Relaxed surfaces of BaZn2O3 (Cmc21)

Miller indices refer to the conventional cell with roughly a = 10.4 Å, b = 6.3 Å, c = 5.7 Å. A slab's termination, or an adsorbate's site, needn't be the most stable one. Unless it was free, the lattice is the bulk crystal's, which may come from another functional.

A (110) slab (4 Ba, 12 O and 8 Zn atoms), relaxed in r2SCAN:
24
Lattice="5.6089 0 0 0 6.0991 0 0 0 24.7375" pbc="T T F"
O 0.773 4.783 7.927
Ba 1.512 1.11 8.019
Zn 4.57 5.005 8.271
O 3.969 0.689 8.57
O 3.463 3.797 9.237
Zn 1.536 4.101 9.593
Zn 4.322 2.154 9.835
O 0.668 2.366 10.096
O 1.365 5.351 11.119
Ba 4.201 5.323 11.369
Zn 1.501 1.195 11.463
O 3.415 1.695 11.551
O 0.611 1.5 13.186
Zn 4.306 2 13.274
Ba 1.397 3.971 13.369
O 4.17 3.943 13.618
O 3.473 0.829 14.641
Zn 1.518 1.041 14.902
Zn 4.34 5.193 15.145
O 0.659 5.498 15.5
O 1.165 2.506 16.168
Zn 1.765 4.29 16.466
Ba 4.316 2.085 16.719
O 3.578 4.511 16.811

A (100) slab (4 Ba, 12 O and 8 Zn atoms), relaxed in r2SCAN with the first 10 atoms held:
24
Lattice="5.6089 0 0 0 6.0699 0 0 0 24.4862" pbc="T T F"
Ba 4.289 1.274 11.296
O 1.409 1.438 11.296
O 4.214 4.632 11.296
Ba 1.484 4.796 11.296
Zn 1.535 2.005 13.19
Zn 4.34 4.065 13.19
O 3.44 2.342 13.559
O 0.636 3.728 13.559
O 0.636 0.693 14.323
O 3.44 5.377 14.323
Zn 4.333 0.871 8.122
Zn 1.529 5.198 8.122
O 0.583 0.752 8.23
O 3.388 5.318 8.23
O 3.458 2.28 9.053
O 0.654 3.79 9.053
Zn 1.529 2.049 9.323
Zn 4.333 4.021 9.323
Zn 4.332 1.067 14.734
Zn 1.527 5.003 14.734
Ba 1.459 1.736 16.517
Ba 4.264 4.334 16.517
O 4.224 1.736 16.569
O 1.42 4.334 16.569

A (010) slab (12 Ba, 36 O and 24 Zn atoms), relaxed in r2SCAN with the first 24 atoms held:
72
Lattice="5.6089 0 0 0 10.5808 0 0 0 32.6231" pbc="T T F"
O 3.44 2.263 13.97
O 3.44 8.318 13.97
Zn 1.535 1.895 14.307
Zn 1.535 8.686 14.307
Ba 1.484 5.29 14.55
O 4.214 5.29 14.714
O 1.409 0 14.874
Ba 4.289 0 15.038
Zn 4.34 3.396 15.282
Zn 4.34 7.185 15.282
O 0.636 3.027 15.618
O 0.636 7.554 15.618
O 3.44 3.027 17.005
O 3.44 7.554 17.005
Zn 1.535 3.396 17.342
Zn 1.535 7.185 17.342
Ba 1.484 0 17.585
O 4.214 0 17.749
O 1.409 5.29 17.909
Ba 4.289 5.29 18.073
Zn 4.34 1.895 18.317
Zn 4.34 8.686 18.317
O 0.636 2.263 18.653
O 0.636 8.318 18.653
O 3.545 2.195 7.958
O 3.545 8.386 7.958
Ba 1.659 5.29 8.391
Zn 1.913 1.842 8.746
Zn 1.913 8.739 8.746
Ba 4.508 0 8.847
O 1.516 0 9.14
O 4.091 5.29 9.082
Zn 4.385 3.382 9.201
Zn 4.385 7.199 9.201
O 0.72 3.126 9.46
O 0.72 7.454 9.46
O 3.427 2.947 10.933
O 3.427 7.634 10.933
Zn 1.559 3.421 11.287
Zn 1.559 7.16 11.287
Ba 1.593 0 11.738
O 4.316 0 11.69
O 1.43 5.29 11.845
Ba 4.282 5.29 11.909
Zn 4.369 1.883 12.252
Zn 4.369 8.697 12.252
O 0.648 2.302 12.584
O 0.648 8.278 12.584
O 3.452 2.302 20.039
O 3.452 8.278 20.039
Zn 1.564 1.883 20.371
Zn 1.564 8.697 20.371
Ba 1.477 5.29 20.714
O 4.234 5.29 20.778
O 1.511 0 20.933
Ba 4.397 0 20.885
Zn 4.364 3.421 21.336
Zn 4.364 7.16 21.336
O 0.623 2.947 21.69
O 0.623 7.634 21.69
O 3.524 3.126 23.163
O 3.524 7.454 23.163
Zn 1.58 3.382 23.422
Zn 1.58 7.199 23.422
O 4.32 0 23.483
O 1.287 5.29 23.541
Ba 1.703 0 23.776
Zn 4.718 1.842 23.877
Zn 4.718 8.739 23.877
Ba 4.463 5.29 24.232
O 0.741 2.195 24.665
O 0.741 8.386 24.665
